Relaxed structures: Fm-3m Al(110) on R-3m BaGeF6(11-20)

5 cells of Al(110) on 2 of BaGeF6(11-20), with [1-11] along [0001]; the film is strained by +3.4% and +2.4% in the plane and −1.8% along its normal. The learned potential PET-MAD placed the film on the substrate, for up to three pairs of terminations. DFT then relaxed up to 6 Å on each side of the interface, with the rest of the substrate held and the rest of the film rigid, and the same atoms of each slab alone.

The interface (Al45Ba10F60Ge10), relaxed in r2SCAN+rVV10:
125
Lattice="3.4507 6.157 0 -6.1736 6.157 0 0 0 44.8" pbc="T T F"
F 0.606 2.369 7.254
F -1.97 3.779 7.253
F -0.756 8.526 7.254
F -3.331 9.936 7.253
Ge -4.447 9.231 8.439
Ge 0.365 9.231 8.439
F -3.91 4.699 8.469
F 0.902 4.699 8.469
F -3.62 7.606 8.465
F 1.192 7.606 8.465
Ba -6.171 6.154 8.605
Ba -1.359 6.154 8.605
F 0.619 2.46 9.75
F -1.975 3.693 9.747
F -0.743 8.617 9.75
F -3.336 9.85 9.747
F -4.917 5.569 10.955
F -0.105 5.569 10.955
F -2.617 6.743 10.954
F 2.195 6.743 10.954
Ba -0.681 3.077 12.145
Ba -2.043 9.234 12.145
F -3.037 4.512 12.202
F 1.775 4.512 12.202
Ge -3.767 6.155 12.215
Ge 1.046 6.155 12.215
F -4.496 7.798 12.2
F 0.316 7.798 12.2
F -4.927 5.57 13.456
F -0.114 5.57 13.456
F -2.609 6.744 13.456
F 2.204 6.744 13.456
F 0.566 2.491 14.583
F -1.928 3.666 14.583
F -0.795 8.648 14.583
F -3.289 9.823 14.583
Ba 0 0 15.837
Ge -3.087 3.078 15.837
Ge 1.725 3.079 15.837
F -3.822 4.728 15.837
F 0.99 4.728 15.837
Ba -1.361 6.157 15.837
F -3.713 7.587 15.837
F 1.099 7.587 15.837
F 0.566 2.491 17.091
F -1.928 3.666 17.091
F -0.795 8.648 17.091
F -3.289 9.823 17.091
F -4.927 5.57 18.219
F -0.114 5.57 18.219
F -2.609 6.744 18.219
F 2.204 6.744 18.219
Ba -0.685 3.076 19.477
F -3.042 4.519 19.453
F 1.786 4.508 19.478
Ge -3.773 6.158 19.467
Ge 1.051 6.155 19.466
F -4.508 7.806 19.477
F 0.319 7.794 19.453
Ba -2.038 9.238 19.477
F -4.943 5.579 20.716
F -0.083 5.56 20.738
F 2.222 6.733 20.715
F -2.639 6.753 20.739
F -1.952 3.678 21.753
F -0.769 8.637 21.753
F 0.568 2.481 22.039
F -3.291 9.835 22.036
Ge -3.085 3.079 23.04
F -3.866 4.729 23.028
F 1.143 7.587 23.034
Ba -1.36 6.157 23.089
Ba 0.001 0.001 23.156
F 0.981 4.713 23.305
F -3.701 7.602 23.302
Ge -4.447 9.236 23.269
F -1.903 3.698 24.21
F -0.811 8.612 24.212
F 0.573 2.458 24.576
F -3.295 9.863 24.575
Al 0.369 2.448 26.644
Al -3.974 4.968 26.639
Al 1.26 7.351 26.639
Al -3.084 9.871 26.644
Al -1.357 6.159 26.691
Al -1.785 3.685 27.922
Al 0.862 4.881 27.891
Al -6.17 6.159 27.918
Al -3.577 7.437 27.891
Al -0.93 8.633 27.922
Al 0.41 2.458 29.386
Al -3.973 4.948 29.356
Al -1.358 6.159 29.37
Al 1.257 7.37 29.356
Al -3.126 9.861 29.386
Al -1.789 3.691 30.717
Al 0.824 4.928 30.717
Al -6.171 6.159 30.721
Al -3.541 7.39 30.717
Al -0.927 8.627 30.717
Al 0.421 2.465 32.109
Al -3.974 4.928 32.109
Al -1.359 6.159 32.109
Al 1.256 7.39 32.109
Al -3.138 9.853 32.109
Al -1.778 3.693 33.517
Al 0.837 4.925 33.517
Al -6.173 6.156 33.517
Al -3.558 7.387 33.517
Al -0.943 8.619 33.517
Al 0.418 2.461 34.846
Al -3.976 4.924 34.846
Al -1.361 6.155 34.846
Al 1.254 7.387 34.846
Al -3.141 9.85 34.846
Al -1.786 3.69 36.32
Al 0.829 4.922 36.32
Al 3.444 6.153 36.32
Al -3.565 7.384 36.32
Al -0.95 8.616 36.32
Al 0.412 2.458 37.563
Al -3.982 4.921 37.563
Al -1.367 6.152 37.563
Al 1.248 7.383 37.563
Al -3.146 9.846 37.563

The strained slab of Fm-3m Al(110) alone (Al45), relaxed in r2SCAN+rVV10:
45
Lattice="3.4507 6.157 0 -6.1736 6.157 0 0 0 24" pbc="T T F"
Al 0.425 2.466 6.518
Al -3.969 4.928 6.519
Al -1.354 6.159 6.52
Al 1.261 7.391 6.517
Al -3.134 9.854 6.518
Al -1.772 3.698 7.806
Al 0.843 4.929 7.806
Al -6.166 6.161 7.805
Al -3.551 7.392 7.805
Al -0.936 8.623 7.805
Al 0.427 2.468 9.247
Al -3.967 4.931 9.247
Al -1.352 6.162 9.247
Al 1.263 7.393 9.247
Al -3.131 9.856 9.247
Al -1.769 3.7 10.602
Al 0.846 4.931 10.602
Al -6.164 6.163 10.602
Al -3.549 7.394 10.602
Al -0.933 8.626 10.602
Al 0.43 2.47 11.995
Al -3.965 4.933 11.995
Al -1.35 6.164 11.995
Al 1.265 7.396 11.995
Al -3.129 9.858 11.995
Al -1.769 3.698 13.403
Al 0.846 4.93 13.403
Al -6.164 6.161 13.403
Al -3.549 7.393 13.403
Al -0.934 8.624 13.403
Al 0.427 2.466 14.732
Al -3.967 4.929 14.732
Al -1.352 6.16 14.732
Al 1.263 7.392 14.732
Al -3.132 9.855 14.732
Al -1.777 3.695 16.206
Al 0.838 4.927 16.206
Al -6.171 6.158 16.206
Al -3.556 7.39 16.206
Al -0.941 8.621 16.206
Al 0.421 2.463 17.449
Al -3.973 4.926 17.449
Al -1.358 6.157 17.449
Al 1.257 7.389 17.449
Al -3.137 9.851 17.449
